Relaxed structures: Ti(0001) on LiYF4(112) (scheelite structure)

The metal film is strained to fit the substrate, and the learned potential PET-MAD placed it. DFT then relaxed the substrate's upper half and the film's two nearest planes, with the rest of the film rigid.

The strained film alone (56 Ti atoms), relaxed in r2SCAN+rVV10:
56
Lattice="-7.2613 0 0 0 -12.9246 0 0 0 28.468" pbc="T T F"
Ti -0.147 -12.129 15.421
Ti -3.27 -2.884 15.45
Ti -4.326 -8.374 15.518
Ti -1.8 -7.413 15.53
Ti -5.835 -3.662 15.621
Ti -2.708 -12.89 15.838
Ti -4.954 -11.067 15.857
Ti -2.289 -10.192 15.927
Ti -6.943 -9.215 15.916
Ti -6.489 -6.508 15.926
Ti -3.853 -5.578 15.95
Ti -1.234 -4.631 15.918
Ti -5.358 -0.965 15.934
Ti -0.769 -1.864 15.966
Ti -0.589 -10.636 18.026
Ti -2.734 -8.626 18.039
Ti -3.651 -1.367 18.017
Ti -5.865 -12.391 18.1
Ti -5.244 -9.574 18.091
Ti -0.225 -7.8 18.139
Ti -4.834 -6.957 18.082
Ti -2.127 -5.985 18.091
Ti -6.771 -4.948 18.076
Ti -4.272 -3.994 18.055
Ti -1.754 -3.198 18.149
Ti -6.369 -2.3 18.123
Ti -1.121 -0.296 18.096
Ti -3.319 -11.522 18.154
Ti -2.888 -12.873 20.585
Ti -0.295 -11.95 20.585
Ti -4.963 -11.027 20.585
Ti -2.37 -10.104 20.585
Ti -7.038 -9.181 20.585
Ti -4.444 -8.257 20.585
Ti -1.851 -7.334 20.585
Ti -6.519 -6.411 20.585
Ti -3.926 -5.488 20.585
Ti -1.332 -4.565 20.585
Ti -6 -3.641 20.585
Ti -3.407 -2.718 20.585
Ti -0.814 -1.795 20.585
Ti -5.482 -0.872 20.585
Ti -6 -12.258 22.898
Ti -3.407 -11.335 22.898
Ti -0.814 -10.411 22.898
Ti -5.482 -9.488 22.898
Ti -2.888 -8.565 22.898
Ti -0.295 -7.642 22.898
Ti -4.963 -6.719 22.898
Ti -2.37 -5.795 22.898
Ti -7.038 -4.872 22.898
Ti -4.444 -3.949 22.898
Ti -1.851 -3.026 22.898
Ti -6.519 -2.103 22.898
Ti -3.926 -1.18 22.898
Ti -1.332 -0.256 22.898

The substrate's slab alone (48 F, 12 Li and 12 Y atoms), relaxed in r2SCAN+rVV10:
72
Lattice="-7.2613 0 0 0 -12.9246 0 0 0 28.468" pbc="T T F"
F -1.198 -12.116 5.5
F -1.198 -5.653 5.5
F -3.721 -7.757 5.834
F -3.721 -1.295 5.834
F -5.635 -11.895 5.938
F -5.635 -5.433 5.938
F -7.106 -8.415 6.214
F -7.106 -1.952 6.214
Li -5.363 -7.232 6.499
Li -5.363 -0.77 6.499
Y -7.234 -10.68 6.705
Li -3.734 -10.655 6.659
F -2.033 -9.696 6.669
Y -1.832 -7.395 6.69
Y -7.234 -4.217 6.705
Li -3.734 -4.193 6.659
F -2.033 -3.234 6.669
Y -1.832 -0.933 6.69
F -5.236 -9.964 7.533
F -5.236 -3.502 7.533
F -3.098 -12.146 7.56
F -3.098 -5.683 7.56
F -0.351 -12.516 7.891
F -0.351 -6.054 7.891
F -5.026 -7.472 8.483
F -5.026 -1.01 8.483
F -0.229 -9.855 8.804
F -2.23 -7.755 8.842
F -0.229 -3.393 8.804
F -2.23 -1.293 8.842
F -3.422 -10.306 9.544
F -3.422 -3.844 9.544
Y -3.631 -12.582 9.683
Li 0 -12.582 9.683
Y -5.446 -9.351 9.683
Li -1.815 -9.351 9.683
Y -3.631 -6.119 9.683
Li 0 -6.119 9.683
Y -5.446 -2.888 9.683
Li -1.815 -2.888 9.683
F -5.655 -11.627 9.822
F -5.655 -5.164 9.822
F -6.85 -7.717 10.524
F -6.85 -1.254 10.524
F -1.588 -12.08 10.564
F -1.588 -5.618 10.564
F -4.053 -7.998 10.885
F -4.053 -1.536 10.885
F -1.47 -9.419 11.475
F -1.47 -2.957 11.475
F -3.844 -11.97 11.833
F -5.983 -9.789 11.805
F -3.844 -5.508 11.833
F -5.983 -3.327 11.805
F -7.048 -12.238 12.698
Li -5.346 -11.278 12.708
Y -1.847 -11.256 12.662
Y -7.251 -8.078 12.675
F -7.048 -5.776 12.698
Li -5.346 -4.816 12.708
Y -1.847 -4.794 12.662
Y -7.251 -1.615 12.675
Li -3.722 -8.241 12.865
Li -3.722 -1.779 12.865
F -1.977 -7.059 13.152
F -1.977 -0.597 13.152
F -3.449 -10.043 13.43
F -3.449 -3.58 13.43
F -5.363 -7.718 13.534
F -5.363 -1.256 13.534
F -0.623 -9.819 13.866
F -0.623 -3.357 13.866

The strained film alone (56 Ti atoms), relaxed in r2SCAN+rVV10:
56
Lattice="-7.2613 0 0 0 -12.9246 0 0 0 28.468" pbc="T T F"
Ti -2.35 -12.749 15.751
Ti -7.018 -11.826 15.751
Ti -4.425 -10.903 15.751
Ti -1.832 -9.98 15.751
Ti -6.5 -9.057 15.751
Ti -3.906 -8.134 15.751
Ti -1.313 -7.21 15.751
Ti -5.981 -6.287 15.751
Ti -3.388 -5.364 15.751
Ti -0.794 -4.441 15.751
Ti -5.462 -3.518 15.751
Ti -2.869 -2.594 15.751
Ti -0.276 -1.671 15.751
Ti -4.944 -0.748 15.751
Ti -5.388 -12.189 18.038
Ti -2.794 -11.266 18.038
Ti -0.201 -10.343 18.038
Ti -4.869 -9.42 18.038
Ti -2.275 -8.496 18.038
Ti -6.944 -7.573 18.038
Ti -4.35 -6.65 18.038
Ti -1.757 -5.727 18.038
Ti -6.425 -4.804 18.038
Ti -3.831 -3.881 18.038
Ti -1.238 -2.957 18.038
Ti -5.906 -2.034 18.038
Ti -3.313 -1.111 18.038
Ti -0.719 -0.188 18.038
Ti -2.406 -12.72 20.524
Ti -7.074 -11.797 20.524
Ti -4.48 -10.873 20.524
Ti -1.887 -9.95 20.524
Ti -6.555 -9.027 20.524
Ti -3.962 -8.104 20.524
Ti -1.368 -7.181 20.524
Ti -6.036 -6.258 20.524
Ti -3.443 -5.334 20.524
Ti -0.85 -4.411 20.524
Ti -5.518 -3.488 20.524
Ti -2.924 -2.565 20.524
Ti -0.331 -1.642 20.524
Ti -4.999 -0.718 20.524
Ti -5.518 -12.104 22.837
Ti -2.924 -11.181 22.837
Ti -0.331 -10.258 22.837
Ti -4.999 -9.335 22.837
Ti -2.406 -8.412 22.837
Ti -7.074 -7.489 22.837
Ti -4.48 -6.565 22.837
Ti -1.887 -5.642 22.837
Ti -6.555 -4.719 22.837
Ti -3.962 -3.796 22.837
Ti -1.368 -2.873 22.837
Ti -6.036 -1.949 22.837
Ti -3.443 -1.026 22.837
Ti -0.85 -0.103 22.837
